Relaxed structures from a DFT study of these cases:
- MoCl5 adsorbed on a full inhibitor layer of ethanol (bound by EtOH → C2H5O* + ½ H2; 4.2 per nm²) on bare Pt(111)
- the reaction MoCl5 → MoCl4* + Cl* at a full inhibitor layer of ethanol (bound by EtOH → C2H5O* + ½ H2; 4.2 per nm²) on bare Pt(111)
- the reaction [C2H4O]H* + MoCl5 → [C2H4O]MoCl4* + HCl at a full inhibitor layer of ethanol (bound by EtOH → C2H5O* + ½ H2; 4.2 per nm²) on bare Pt(111)
- MoCl5 adsorbed on a full inhibitor layer of ethanol (bound by EtOH → C2H5O* + ½ H2; 4.2 per nm²), less one molecule per cell, on bare Pt(111)
- the reaction MoCl5 → MoCl4* + Cl* at a full inhibitor layer of ethanol (bound by EtOH → C2H5O* + ½ H2; 4.2 per nm²), less one molecule per cell, on bare Pt(111)

They can include metastable forms and reference structures, such as a clean host or a free molecule. Learned potentials proposed many of the starting structures, and made any amorphous part.

A slab (C14Cl5H35MoO7Pt100, net moment 1.7 μB), relaxed in r2SCAN+rVV10 with the first 50 atoms held:
162
Lattice="13.878 0 0 -6.939 12.0187 0 0 0 27.5" pbc="T T F"
Pt 0 1.602 6
Pt 2.776 1.602 6
Pt 5.551 1.602 6
Pt 8.327 1.602 6
Pt 11.102 1.602 6
Pt -1.388 4.006 6
Pt 1.388 4.006 6
Pt 4.163 4.006 6
Pt 6.939 4.006 6
Pt 9.715 4.006 6
Pt -2.776 6.41 6
Pt 0 6.41 6
Pt 2.776 6.41 6
Pt 5.551 6.41 6
Pt 8.327 6.41 6
Pt -4.163 8.814 6
Pt -1.388 8.814 6
Pt 1.388 8.814 6
Pt 4.163 8.814 6
Pt 6.939 8.814 6
Pt -5.551 11.217 6
Pt -2.776 11.217 6
Pt 0 11.217 6
Pt 2.776 11.217 6
Pt 5.551 11.217 6
Pt 1.388 0.801 8.266
Pt 4.163 0.801 8.266
Pt 6.939 0.801 8.266
Pt 9.715 0.801 8.266
Pt 12.49 0.801 8.266
Pt 0 3.205 8.266
Pt 2.776 3.205 8.266
Pt 5.551 3.205 8.266
Pt 8.327 3.205 8.266
Pt 11.102 3.205 8.266
Pt -1.388 5.609 8.266
Pt 1.388 5.609 8.266
Pt 4.163 5.609 8.266
Pt 6.939 5.609 8.266
Pt 9.715 5.609 8.266
Pt -2.776 8.012 8.266
Pt 0 8.012 8.266
Pt 2.776 8.012 8.266
Pt 5.551 8.012 8.266
Pt 8.327 8.012 8.266
Pt -4.163 10.416 8.266
Pt -1.388 10.416 8.266
Pt 1.388 10.416 8.266
Pt 4.163 10.416 8.266
Pt 6.939 10.416 8.266
Pt 0.015 0.025 10.522
Pt 2.791 0.009 10.477
Pt 5.559 0.038 10.522
Pt 1.379 2.411 10.522
Pt 6.923 2.402 10.506
Pt 9.739 2.419 10.523
Pt -0.008 4.819 10.477
Pt 8.338 4.795 10.519
Pt 11.096 4.8 10.521
Pt -4.16 7.212 10.481
Pt -1.379 7.245 10.517
Pt 1.421 7.219 10.518
Pt -2.752 9.625 10.521
Pt -0.01 9.619 10.511
Pt 2.808 9.639 10.525
Pt 5.592 9.595 10.527
Pt 8.325 9.605 10.509
Pt 1.414 12.013 10.511
Pt 4.175 12.01 10.51
Pt -1.375 2.384 10.575
Pt 4.181 2.432 10.555
Pt 2.779 4.844 10.554
Pt 5.531 4.816 10.553
Pt 4.168 7.196 10.602
Pt 6.917 7.21 10.557
Pt 2.773 1.598 12.746
Pt 8.323 1.636 12.721
Pt 1.343 4.032 12.748
Pt 6.959 4.014 12.747
Pt -0.027 6.429 12.749
Pt 8.369 6.428 12.748
Pt -4.117 8.819 12.747
Pt 1.386 8.883 12.73
Pt -5.494 11.232 12.749
Pt 5.616 11.206 12.748
Pt 11.152 1.624 12.811
Pt -1.382 4.044 12.782
Pt -2.763 6.42 12.761
Pt 4.215 8.852 12.78
Pt -2.761 11.239 12.766
Pt 0.01 11.236 12.751
Pt 4.094 4.02 12.862
Pt 5.571 6.419 12.908
Pt 2.821 11.263 12.937
Pt 0.024 1.599 13.043
Pt 5.592 1.591 13.007
Pt 9.722 4.024 12.986
Pt -1.385 8.825 13.002
Pt 7.032 8.861 13.019
Pt 2.71 6.526 13.072
H 1.773 8.181 14.745
C 2.909 11.833 14.911
O 10.703 0.966 15.027
C 2.267 7.237 15.047
H 8.845 0.205 15.082
C 0.176 1.457 15.107
C 5.614 1.642 15.067
C 9.777 3.956 15.073
C 7.301 8.884 15.104
C -1.435 9.033 15.081
H 0.174 10.074 15.089
H 10.827 3.694 15.241
Cl 3.42 3.932 15.188
H 0.448 6.109 15.213
H -2.08 9.919 15.156
H 11.63 0.712 15.327
H 1.209 1.123 15.254
H 4.56 1.766 15.305
Cl 5.943 6.02 15.315
H 10.035 6.049 15.296
H 7.523 7.827 15.272
H -4.509 9.424 15.271
H 6.459 11.617 15.299
H -5.578 10.812 15.36
H 7.19 0.229 15.539
H 9.514 2.119 15.513
O 6.246 2.848 15.53
H 7.238 2.803 15.537
H 0.583 3.525 15.471
O 13.171 0.478 15.644
O 8.966 2.927 15.572
H 8.365 5.505 15.551
H -1.547 6.929 15.586
H -3.085 7.802 15.603
H 5.446 8.55 15.552
O -0.158 9.292 15.562
C -5.478 9.759 15.644
H -1.402 11.611 15.593
H -1.119 3.088 15.666
C 9.414 5.259 15.71
O 3.412 7.568 15.705
O 6.105 9.255 15.688
H 4.265 10.381 15.741
C 6.16 0.458 15.808
C -0.093 2.749 15.826
C 1.305 6.39 15.832
C -2.025 7.877 15.831
H 2.562 9.95 15.864
C 3.268 10.777 15.912
H 1.77 5.49 16.227
H 3.61 6.912 16.417
H 0.942 6.992 16.672
H -5.488 9.694 16.738
Mo 5.193 4.209 16.837
H 9.58 5.189 16.791
H 6.111 0.661 16.883
H 0.066 2.605 16.9
H -1.91 8.059 16.906
H 3.229 11.204 16.921
Cl 4.282 2.446 18.039
Cl 7.105 4.399 18.11
Cl 3.982 5.796 18.096

A slab (C14Cl5H35MoO7Pt100, net moment 1.7 μB), relaxed in r2SCAN+rVV10 with the first 50 atoms held:
162
Lattice="13.878 0 0 -6.939 12.0187 0 0 0 27.5" pbc="T T F"
Pt 0 1.602 6
Pt 2.776 1.602 6
Pt 5.551 1.602 6
Pt 8.327 1.602 6
Pt 11.102 1.602 6
Pt -1.388 4.006 6
Pt 1.388 4.006 6
Pt 4.163 4.006 6
Pt 6.939 4.006 6
Pt 9.715 4.006 6
Pt -2.776 6.41 6
Pt 0 6.41 6
Pt 2.776 6.41 6
Pt 5.551 6.41 6
Pt 8.327 6.41 6
Pt -4.163 8.814 6
Pt -1.388 8.814 6
Pt 1.388 8.814 6
Pt 4.163 8.814 6
Pt 6.939 8.814 6
Pt -5.551 11.217 6
Pt -2.776 11.217 6
Pt 0 11.217 6
Pt 2.776 11.217 6
Pt 5.551 11.217 6
Pt 1.388 0.801 8.266
Pt 4.163 0.801 8.266
Pt 6.939 0.801 8.266
Pt 9.715 0.801 8.266
Pt 12.49 0.801 8.266
Pt 0 3.205 8.266
Pt 2.776 3.205 8.266
Pt 5.551 3.205 8.266
Pt 8.327 3.205 8.266
Pt 11.102 3.205 8.266
Pt -1.388 5.609 8.266
Pt 1.388 5.609 8.266
Pt 4.163 5.609 8.266
Pt 6.939 5.609 8.266
Pt 9.715 5.609 8.266
Pt -2.776 8.012 8.266
Pt 0 8.012 8.266
Pt 2.776 8.012 8.266
Pt 5.551 8.012 8.266
Pt 8.327 8.012 8.266
Pt -4.163 10.416 8.266
Pt -1.388 10.416 8.266
Pt 1.388 10.416 8.266
Pt 4.163 10.416 8.266
Pt 6.939 10.416 8.266
Pt 0.014 0.025 10.523
Pt 2.791 0.009 10.477
Pt 5.559 0.037 10.523
Pt 1.38 2.41 10.522
Pt 6.922 2.4 10.506
Pt 9.738 2.418 10.522
Pt -0.007 4.819 10.476
Pt 8.337 4.794 10.518
Pt 11.096 4.799 10.52
Pt -4.161 7.212 10.481
Pt -1.379 7.245 10.517
Pt 1.421 7.218 10.518
Pt -2.752 9.626 10.521
Pt -0.01 9.619 10.511
Pt 2.807 9.639 10.525
Pt 5.591 9.595 10.527
Pt 8.324 9.605 10.509
Pt 1.413 12.012 10.512
Pt 4.173 12.009 10.51
Pt -1.373 2.383 10.573
Pt 4.181 2.431 10.556
Pt 2.779 4.844 10.555
Pt 5.53 4.816 10.552
Pt 4.168 7.196 10.603
Pt 6.916 7.21 10.556
Pt 2.77 1.598 12.747
Pt 8.323 1.634 12.722
Pt 1.342 4.029 12.747
Pt 6.959 4.012 12.746
Pt -0.028 6.428 12.747
Pt 8.368 6.426 12.746
Pt -4.119 8.818 12.746
Pt 1.386 8.881 12.73
Pt -5.495 11.232 12.748
Pt 5.613 11.205 12.749
Pt 11.149 1.624 12.807
Pt -1.383 4.042 12.78
Pt -2.764 6.42 12.758
Pt 4.214 8.852 12.781
Pt -2.762 11.239 12.766
Pt 0.009 11.235 12.752
Pt 4.093 4.018 12.862
Pt 5.571 6.418 12.907
Pt 2.819 11.262 12.939
Pt 0.02 1.597 13.044
Pt 5.592 1.59 13.01
Pt 9.722 4.022 12.985
Pt -1.386 8.825 13.003
Pt 7.03 8.86 13.019
Pt 2.709 6.524 13.07
H 1.773 8.179 14.742
C 2.902 11.828 14.915
O 10.693 0.96 15.038
C 2.265 7.234 15.047
H 8.836 0.199 15.084
C 0.17 1.452 15.108
C 5.612 1.644 15.069
C 9.779 3.954 15.07
C 7.299 8.881 15.104
C -1.437 9.029 15.081
H 0.168 10.077 15.09
H 10.829 3.691 15.238
Cl 3.429 3.947 15.191
H 0.447 6.105 15.21
H -2.085 9.913 15.16
H 11.622 0.706 15.334
H 1.202 1.118 15.257
H 4.559 1.774 15.306
Cl 5.945 6.024 15.31
H 10.031 6.049 15.287
H 7.528 7.826 15.272
H -4.513 9.425 15.279
H -5.582 10.813 15.347
H 6.454 11.611 15.307
H 9.517 2.118 15.515
O 6.25 2.846 15.533
H 7.242 2.8 15.537
H 0.58 3.52 15.474
H 7.183 0.229 15.551
O 13.163 0.475 15.646
O 8.968 2.926 15.57
H 8.366 5.499 15.556
H -1.549 6.922 15.573
H -3.085 7.799 15.612
H 5.446 8.535 15.554
O -0.161 9.292 15.562
C -5.485 9.763 15.643
H -1.409 11.611 15.591
H -1.125 3.086 15.663
C 9.417 5.258 15.707
O 3.411 7.563 15.703
O 6.101 9.243 15.69
H 4.253 10.368 15.739
C 6.151 0.457 15.812
C -0.1 2.745 15.826
C 1.301 6.39 15.832
C -2.022 7.87 15.83
H 2.549 9.942 15.859
C 3.258 10.767 15.911
H 1.765 5.492 16.233
H 3.604 6.911 16.423
H 0.933 6.997 16.667
H -5.501 9.709 16.738
Mo 5.203 4.216 16.839
H 9.593 5.191 16.787
H 6.095 0.658 16.887
H 0.055 2.601 16.902
H -1.896 8.044 16.905
H 3.219 11.189 16.922
Cl 4.277 2.468 18.044
Cl 7.114 4.418 18.105
Cl 4 5.819 18.092

A slab (C14H35O7Pt100), relaxed in r2SCAN+rVV10 with the first 50 atoms held:
156
Lattice="13.878 0 0 -6.939 12.0187 0 0 0 25" pbc="T T F"
Pt 0 1.602 6
Pt 2.776 1.602 6
Pt 5.551 1.602 6
Pt 8.327 1.602 6
Pt 11.102 1.602 6
Pt -1.388 4.006 6
Pt 1.388 4.006 6
Pt 4.163 4.006 6
Pt 6.939 4.006 6
Pt 9.715 4.006 6
Pt -2.776 6.41 6
Pt 0 6.41 6
Pt 2.776 6.41 6
Pt 5.551 6.41 6
Pt 8.327 6.41 6
Pt -4.163 8.814 6
Pt -1.388 8.814 6
Pt 1.388 8.814 6
Pt 4.163 8.814 6
Pt 6.939 8.814 6
Pt -5.551 11.217 6
Pt -2.776 11.217 6
Pt 0 11.217 6
Pt 2.776 11.217 6
Pt 5.551 11.217 6
Pt 1.388 0.801 8.266
Pt 4.163 0.801 8.266
Pt 6.939 0.801 8.266
Pt 9.715 0.801 8.266
Pt 12.49 0.801 8.266
Pt 0 3.205 8.266
Pt 2.776 3.205 8.266
Pt 5.551 3.205 8.266
Pt 8.327 3.205 8.266
Pt 11.102 3.205 8.266
Pt -1.388 5.609 8.266
Pt 1.388 5.609 8.266
Pt 4.163 5.609 8.266
Pt 6.939 5.609 8.266
Pt 9.715 5.609 8.266
Pt -2.776 8.012 8.266
Pt 0 8.012 8.266
Pt 2.776 8.012 8.266
Pt 5.551 8.012 8.266
Pt 8.327 8.012 8.266
Pt -4.163 10.416 8.266
Pt -1.388 10.416 8.266
Pt 1.388 10.416 8.266
Pt 4.163 10.416 8.266
Pt 6.939 10.416 8.266
Pt -0.01 0.028 10.543
Pt 5.554 0.024 10.533
Pt -1.37 2.397 10.525
Pt 1.38 2.402 10.536
Pt 4.173 2.394 10.53
Pt 6.922 2.389 10.525
Pt 9.72 2.422 10.519
Pt 0.005 4.815 10.499
Pt 2.79 4.827 10.519
Pt 5.565 4.8 10.48
Pt 8.344 4.794 10.532
Pt 11.098 4.798 10.53
Pt -4.157 7.216 10.493
Pt -1.381 7.235 10.532
Pt 1.408 7.216 10.525
Pt 4.159 7.219 10.513
Pt 6.951 7.242 10.517
Pt -2.759 9.617 10.526
Pt -0.012 9.615 10.515
Pt 8.304 9.63 10.525
Pt -4.168 12.017 10.497
Pt 1.404 12.008 10.523
Pt 4.15 12.006 10.533
Pt 2.798 9.636 10.556
Pt 5.555 9.607 10.577
Pt 8.313 1.629 12.743
Pt 5.593 6.376 12.715
Pt -4.169 8.826 12.748
Pt 2.787 1.619 12.774
Pt 11.102 1.615 12.752
Pt -1.392 4.034 12.768
Pt 1.424 4.021 12.777
Pt 4.176 4.003 12.768
Pt 6.946 4.01 12.785
Pt -2.779 6.424 12.782
Pt -0.003 6.412 12.77
Pt 8.346 6.416 12.761
Pt 1.366 8.834 12.751
Pt 4.175 8.816 12.844
Pt -5.544 11.241 12.791
Pt -2.79 11.226 12.768
Pt -0.022 11.225 12.769
Pt 5.559 11.248 12.796
Pt 2.788 6.423 12.924
Pt -0.002 1.639 13.009
Pt 5.561 1.6 13.034
Pt 9.713 4.019 13.015
Pt -1.395 8.823 13.003
Pt 6.95 8.837 13.012
Pt 2.743 11.243 13.013
C 3.012 6.831 14.939
H 6.928 6.758 15.01
C 2.51 11.575 15.045
H 8.595 0.228 15.117
C 5.587 1.707 15.132
C -0.172 1.939 15.056
H 0.098 3.858 15.073
C 9.811 3.969 15.104
O 3.937 7.897 15.061
C 7.119 8.692 15.068
C -1.303 8.806 15.082
H 2.037 7.233 15.224
H 4.857 7.559 15.22
H 8.203 8.646 15.218
H 5.242 2.74 15.271
O -0.617 3.249 15.334
H 10.889 4.074 15.269
H -0.968 6.921 15.318
H -0.752 9.719 15.321
H 4.424 11.834 15.276
H 3.668 0.756 15.362
H 12.885 1.291 15.362
H 10.002 2.038 15.434
H 7.466 2.233 15.425
H 9.264 6.037 15.377
H -3.275 9.631 15.399
O 10.561 0.296 15.531
H 1.914 2.284 15.486
H 4.384 5.241 15.451
O 6.535 7.48 15.536
O -0.501 7.746 15.525
H -3.201 7.864 15.489
H 1.45 9.746 15.455
H 6.954 10.77 15.543
H 1.416 0.593 15.6
O 6.852 1.508 15.641
O 9.348 2.751 15.584
H 7.937 4.877 15.61
H -1.88 11.702 15.585
H 2.678 4.847 15.678
C -2.667 8.787 15.733
H 5.426 9.875 15.678
C 4.676 0.69 15.764
C 1.103 1.619 15.797
C 9.004 5.053 15.769
C 3.418 5.642 15.773
C 6.504 9.824 15.847
H 3.148 9.698 15.919
C 2.271 10.337 15.868
H 4.65 0.861 16.847
H 9.197 5.03 16.848
H 3.49 5.941 16.826
H -2.541 8.841 16.821
H 0.935 1.747 16.873
H 6.677 9.668 16.918
H 2.001 10.652 16.883

A slab (C14Cl5H35MoO7Pt100, net moment 2.2 μB), relaxed in r2SCAN+rVV10 with the first 50 atoms held:
162
Lattice="13.878 0 0 -6.939 12.0187 0 0 0 27.5" pbc="T T F"
Pt 0 1.602 6
Pt 2.776 1.602 6
Pt 5.551 1.602 6
Pt 8.327 1.602 6
Pt 11.102 1.602 6
Pt -1.388 4.006 6
Pt 1.388 4.006 6
Pt 4.163 4.006 6
Pt 6.939 4.006 6
Pt 9.715 4.006 6
Pt -2.776 6.41 6
Pt 0 6.41 6
Pt 2.776 6.41 6
Pt 5.551 6.41 6
Pt 8.327 6.41 6
Pt -4.163 8.814 6
Pt -1.388 8.814 6
Pt 1.388 8.814 6
Pt 4.163 8.814 6
Pt 6.939 8.814 6
Pt -5.551 11.217 6
Pt -2.776 11.217 6
Pt 0 11.217 6
Pt 2.776 11.217 6
Pt 5.551 11.217 6
Pt 1.388 0.801 8.266
Pt 4.163 0.801 8.266
Pt 6.939 0.801 8.266
Pt 9.715 0.801 8.266
Pt 12.49 0.801 8.266
Pt 0 3.205 8.266
Pt 2.776 3.205 8.266
Pt 5.551 3.205 8.266
Pt 8.327 3.205 8.266
Pt 11.102 3.205 8.266
Pt -1.388 5.609 8.266
Pt 1.388 5.609 8.266
Pt 4.163 5.609 8.266
Pt 6.939 5.609 8.266
Pt 9.715 5.609 8.266
Pt -2.776 8.012 8.266
Pt 0 8.012 8.266
Pt 2.776 8.012 8.266
Pt 5.551 8.012 8.266
Pt 8.327 8.012 8.266
Pt -4.163 10.416 8.266
Pt -1.388 10.416 8.266
Pt 1.388 10.416 8.266
Pt 4.163 10.416 8.266
Pt 6.939 10.416 8.266
Pt -0.01 0.02 10.536
Pt 2.757 0.003 10.493
Pt 5.554 0.027 10.532
Pt -1.372 2.396 10.528
Pt 1.372 2.409 10.529
Pt 4.162 2.39 10.523
Pt 6.92 2.381 10.517
Pt 9.722 2.421 10.517
Pt -0.002 4.831 10.509
Pt 2.773 4.829 10.522
Pt 5.559 4.794 10.468
Pt 8.346 4.789 10.516
Pt 11.093 4.803 10.525
Pt -4.144 7.226 10.484
Pt 4.154 7.216 10.496
Pt 6.957 7.239 10.502
Pt -2.756 9.626 10.512
Pt -0.003 9.623 10.513
Pt 8.304 9.627 10.532
Pt 1.418 12.006 10.522
Pt 4.16 12.003 10.531
Pt -1.36 7.239 10.564
Pt 1.394 7.22 10.559
Pt 2.808 9.63 10.569
Pt 5.564 9.588 10.598
Pt 8.309 1.629 12.745
Pt 5.607 6.37 12.684
Pt 8.355 6.409 12.721
Pt 2.763 1.62 12.775
Pt 11.094 1.62 12.759
Pt -1.404 4.035 12.753
Pt 1.405 4.011 12.777
Pt 4.16 4.003 12.75
Pt 6.94 4.006 12.762
Pt -2.783 6.431 12.772
Pt -4.146 8.84 12.751
Pt 1.369 8.866 12.773
Pt -5.537 11.23 12.803
Pt 5.569 11.221 12.779
Pt -2.798 11.26 12.759
Pt -0.008 11.261 12.763
Pt -0.013 6.43 12.866
Pt 2.813 6.432 12.899
Pt 4.205 8.803 12.859
Pt -0.023 1.634 12.99
Pt 5.542 1.63 13.034
Pt 9.695 4.024 13.019
Pt -1.403 8.885 12.992
Pt 2.776 11.247 13.022
Pt 6.999 8.809 13.071
H 6.654 6.569 14.929
C 3.151 6.878 14.888
O 4.026 7.998 14.94
H 6.841 11.642 15.03
C -0.096 1.563 15.065
C 5.543 1.885 15.129
C 9.616 4.006 15.117
H 8.357 8.015 15.08
C 7.328 8.383 15.081
C -1.399 9.27 15.067
H -1.545 10.352 15.098
C 2.674 11.623 15.069
H 8.616 0.037 15.17
H 5.526 2.98 15.192
H 2.177 7.233 15.225
H 4.953 7.698 15.176
H 0.963 1.65 15.332
H 11.912 2.55 15.32
H 4.627 5.364 15.337
H 11.453 0.291 15.447
O 10.528 0.619 15.395
H 3.419 1.702 15.376
H 10.679 4.113 15.356
H 9.11 6.083 15.353
H -3.471 8.854 15.405
O 13.274 0.318 15.485
H 7.438 1.985 15.53
H 9.777 2.082 15.496
H -0.561 3.611 15.48
H 7.738 4.943 15.508
Cl 0.003 5.961 15.453
O 6.474 7.333 15.514
O -0.137 9.021 15.542
H 4.301 0.182 15.614
O 9.107 2.8 15.576
H 2.95 4.899 15.646
H -2.419 7.436 15.627
O 6.694 1.362 15.664
C -0.946 2.619 15.693
C 8.797 5.107 15.725
C 3.66 5.722 15.702
H -0.043 8.056 15.689
H 2.167 9.632 15.687
C 4.336 1.261 15.776
C -2.498 8.515 15.771
H 3.868 10.058 15.936
H 7.923 10.277 15.859
H 6.176 9.943 16.038
C 2.848 10.434 15.962
C 7.175 9.508 16.059
H -0.966 2.471 16.779
H 8.929 5.084 16.813
H 3.762 6.022 16.752
H -2.431 8.726 16.846
H 4.382 1.45 16.855
H 2.614 10.747 16.987
H 7.351 9.123 17.069
Cl 1.509 3.759 17.617
Cl -2.036 5.381 17.943
Mo 0.22 5.569 18.048
Cl 1.253 7.581 18.074
Cl 0.319 5.285 20.313

A slab (C14Cl5H35MoO7Pt100, net moment 2 μB), relaxed in r2SCAN+rVV10 with the first 50 atoms held:
162
Lattice="13.878 0 0 -6.939 12.0187 0 0 0 27.5" pbc="T T F"
Pt 0 1.602 6
Pt 2.776 1.602 6
Pt 5.551 1.602 6
Pt 8.327 1.602 6
Pt 11.102 1.602 6
Pt -1.388 4.006 6
Pt 1.388 4.006 6
Pt 4.163 4.006 6
Pt 6.939 4.006 6
Pt 9.715 4.006 6
Pt -2.776 6.41 6
Pt 0 6.41 6
Pt 2.776 6.41 6
Pt 5.551 6.41 6
Pt 8.327 6.41 6
Pt -4.163 8.814 6
Pt -1.388 8.814 6
Pt 1.388 8.814 6
Pt 4.163 8.814 6
Pt 6.939 8.814 6
Pt -5.551 11.217 6
Pt -2.776 11.217 6
Pt 0 11.217 6
Pt 2.776 11.217 6
Pt 5.551 11.217 6
Pt 1.388 0.801 8.266
Pt 4.163 0.801 8.266
Pt 6.939 0.801 8.266
Pt 9.715 0.801 8.266
Pt 12.49 0.801 8.266
Pt 0 3.205 8.266
Pt 2.776 3.205 8.266
Pt 5.551 3.205 8.266
Pt 8.327 3.205 8.266
Pt 11.102 3.205 8.266
Pt -1.388 5.609 8.266
Pt 1.388 5.609 8.266
Pt 4.163 5.609 8.266
Pt 6.939 5.609 8.266
Pt 9.715 5.609 8.266
Pt -2.776 8.012 8.266
Pt 0 8.012 8.266
Pt 2.776 8.012 8.266
Pt 5.551 8.012 8.266
Pt 8.327 8.012 8.266
Pt -4.163 10.416 8.266
Pt -1.388 10.416 8.266
Pt 1.388 10.416 8.266
Pt 4.163 10.416 8.266
Pt 6.939 10.416 8.266
Pt -0.005 0.009 10.535
Pt 5.56 0.035 10.524
Pt -1.354 2.388 10.531
Pt 1.38 2.402 10.521
Pt 4.169 2.402 10.518
Pt 6.925 2.393 10.519
Pt 9.737 2.417 10.51
Pt -2.765 4.806 10.51
Pt 0.009 4.837 10.503
Pt 2.78 4.835 10.521
Pt 5.566 4.806 10.479
Pt 8.356 4.789 10.523
Pt -4.15 7.22 10.485
Pt 4.158 7.215 10.513
Pt 6.956 7.228 10.519
Pt -2.749 9.624 10.514
Pt 0.007 9.631 10.511
Pt 8.308 9.613 10.53
Pt -4.173 12.016 10.486
Pt 1.429 12.012 10.515
Pt 4.17 11.998 10.533
Pt 1.389 7.222 10.58
Pt -1.355 7.256 10.563
Pt 2.814 9.631 10.563
Pt 5.571 9.579 10.598
Pt 8.323 1.646 12.736
Pt -1.368 3.997 12.739
Pt -2.769 6.446 12.739
Pt 5.615 6.373 12.734
Pt 0.017 11.289 12.745
Pt 2.784 1.618 12.763
Pt 11.129 1.608 12.763
Pt 1.422 3.996 12.755
Pt 4.176 4.02 12.753
Pt 6.966 4.018 12.777
Pt 8.368 6.396 12.758
Pt -4.119 8.835 12.751
Pt 1.402 8.894 12.772
Pt -5.523 11.213 12.777
Pt 5.587 11.211 12.791
Pt -2.782 11.262 12.751
Pt -0.008 6.429 12.875
Pt 2.809 6.442 12.907
Pt 4.221 8.812 12.866
Pt 0.015 1.603 13.022
Pt 5.546 1.642 13.019
Pt 9.75 4.017 12.974
Pt -1.361 8.921 13.012
Pt 2.796 11.28 13.037
Pt 7.009 8.776 13.071
C 3.006 6.894 14.91
O 3.96 7.944 15.029
H -1.105 10.508 15.036
C 0.119 1.416 15.088
C 5.475 1.904 15.107
C 9.954 3.969 15.062
H 6.84 6.648 15.069
H 8.457 8.302 15.148
C 7.396 8.555 15.08
C -1.186 9.418 15.058
C 2.609 11.698 15.076
H 6.065 11.785 15.074
H 1.068 0.877 15.206
H 5.268 2.98 15.158
H 10.967 3.559 15.159
Cl -0.275 5.99 15.184
H 2.047 7.343 15.165
H 4.849 7.586 15.238
H 1.553 11.964 15.164
H -3.246 5.982 15.285
O 10.265 0.843 15.407
H 3.415 1.381 15.375
H -3.302 9.406 15.437
H 11.235 0.703 15.509
H 7.326 2.33 15.482
H 0.944 3.337 15.519
H 4.283 5.25 15.464
H 8.879 5.786 15.481
O 0.012 8.946 15.543
H 7.672 10.599 15.515
H 4.527 0.024 15.619
O 12.947 0.605 15.573
O 6.7 1.597 15.649
H 9.447 2.204 15.57
O 9.032 3.103 15.613
H -0.068 7.97 15.64
H -0.806 3.267 15.685
H 2.547 4.956 15.654
C 9.85 5.331 15.677
O 6.668 7.412 15.663
C 4.393 1.097 15.77
C 0.116 2.707 15.842
C 3.334 5.702 15.76
H -2.497 7.866 15.806
C -2.392 8.95 15.834
H 2.335 9.694 15.76
H 6.015 10.007 15.848
C 7.077 9.767 15.896
H 4.009 10.247 15.853
C 2.97 10.551 15.969
H 4.42 1.301 16.847
H 9.977 5.235 16.762
H 3.392 6 16.813
H 0.219 2.5 16.914
H -2.271 9.256 16.881
H 7.34 9.621 16.947
Cl 6.533 4.723 16.954
H 2.81 10.861 17.008
Mo 6.781 6.749 17.922
Cl 8.851 7.655 17.976
Cl 5.002 8.12 18.154
Cl 6.793 5.995 20.062
